Relaxed surfaces of PtNb2S6 (P-3m1)

Miller indices refer to the conventional cell with roughly a = 3.4 Å, c = 18.5 Å. A slab's termination, or an adsorbate's site, needn't be the most stable one. Unless it was free, the lattice is the bulk crystal's, which may come from another functional.

A (0001) slab (2 Nb, 1 Pt and 6 S atoms, net moment 1.2 μB), relaxed in RPBE:
9
Lattice="3.4165 0 0 -1.7082 2.9587 0 0 0 30.0319" pbc="T T F"
S 0 1.972 5.636
Nb 0 0 7.188
S 0 1.972 8.74
S 1.708 0.986 13.68
Pt 0 0 15.016
S 0 1.972 16.352
S 1.708 0.986 21.292
Nb 0 0 22.844
S 1.708 0.986 24.396

A (0001) slab with C added as an adsorbate (1 C, 6 Nb, 3 Pt and 18 S atoms, net moment 1.8 μB), relaxed in RPBE with the first 18 atoms held:
28
Lattice="0 5.9175 0 -5.1247 2.9587 0 0 0 30.0319" pbc="T T F"
S -3.416 1.972 4.386
S 0 1.972 4.386
S -1.708 4.931 4.386
Nb 0 0 5.938
Nb -1.708 2.959 5.938
Nb -3.416 5.917 5.938
S -3.416 1.972 7.49
S 0 1.972 7.49
S -1.708 4.931 7.49
S -1.708 0.986 12.43
S -3.416 3.945 12.43
S 0 3.945 12.43
Pt 0 0 13.766
Pt -1.708 2.959 13.766
Pt -3.416 5.917 13.766
S -3.416 1.972 15.102
S 0 1.972 15.102
S -1.708 4.931 15.102
S -1.747 1.034 19.744
S -3.334 3.993 19.743
S -5.103 6.847 19.744
Nb -5.102 2.972 21.136
Nb -1.686 2.972 21.362
Nb -3.394 5.93 21.362
S -1.572 0.934 22.99
S -3.508 3.892 22.991
S -5.102 7.048 22.99
C -5.103 2.971 23.268

A (0001) slab (6 Nb, 3 Pt and 18 S atoms, net moment 3.6 μB), relaxed in RPBE with the first 18 atoms held:
27
Lattice="0 5.9175 0 -5.1247 2.9587 0 0 0 30.0319" pbc="T T F"
S -3.416 1.972 4.386
S 0 1.972 4.386
S -1.708 4.931 4.386
Nb 0 0 5.938
Nb -1.708 2.959 5.938
Nb -3.416 5.917 5.938
S -3.416 1.972 7.49
S 0 1.972 7.49
S -1.708 4.931 7.49
S -1.708 0.986 12.43
S -3.416 3.945 12.43
S 0 3.945 12.43
Pt 0 0 13.766
Pt -1.708 2.959 13.766
Pt -3.416 5.917 13.766
S -3.416 1.972 15.102
S 0 1.972 15.102
S -1.708 4.931 15.102
S -1.687 0.999 19.809
S -3.394 3.958 19.809
S -5.103 6.916 19.809
Nb -5.103 2.971 21.358
Nb -1.686 2.972 21.36
Nb -3.394 5.93 21.36
S -1.686 0.999 22.91
S -3.395 3.957 22.91
S -5.103 6.917 22.91

A (0001) slab with CH3 added as an adsorbate (1 C, 3 H, 6 Nb, 3 Pt and 18 S atoms, net moment 1.8 μB), relaxed in RPBE with the first 18 atoms held:
31
Lattice="0 5.9175 0 -5.1247 2.9587 0 0 0 30.0319" pbc="T T F"
S -3.416 1.972 4.386
S 0 1.972 4.386
S -1.708 4.931 4.386
Nb 0 0 5.938
Nb -1.708 2.959 5.938
Nb -3.416 5.917 5.938
S -3.416 1.972 7.49
S 0 1.972 7.49
S -1.708 4.931 7.49
S -1.708 0.986 12.43
S -3.416 3.945 12.43
S 0 3.945 12.43
Pt 0 0 13.766
Pt -1.708 2.959 13.766
Pt -3.416 5.917 13.766
S -3.416 1.972 15.102
S 0 1.972 15.102
S -1.708 4.931 15.102
S -1.587 1.269 19.931
S -3.295 4.228 19.932
S -5.003 7.187 20.068
Nb -1.654 3.202 21.489
Nb -5.004 3.32 21.489
Nb -3.227 6.162 21.489
S -5.003 7.187 22.964
S -1.587 1.269 23.071
S -3.295 4.228 23.07
C -5.004 7.187 24.787
H -0.793 4.73 25.122
H -4.982 6.145 25.123
H -4.113 7.727 25.123
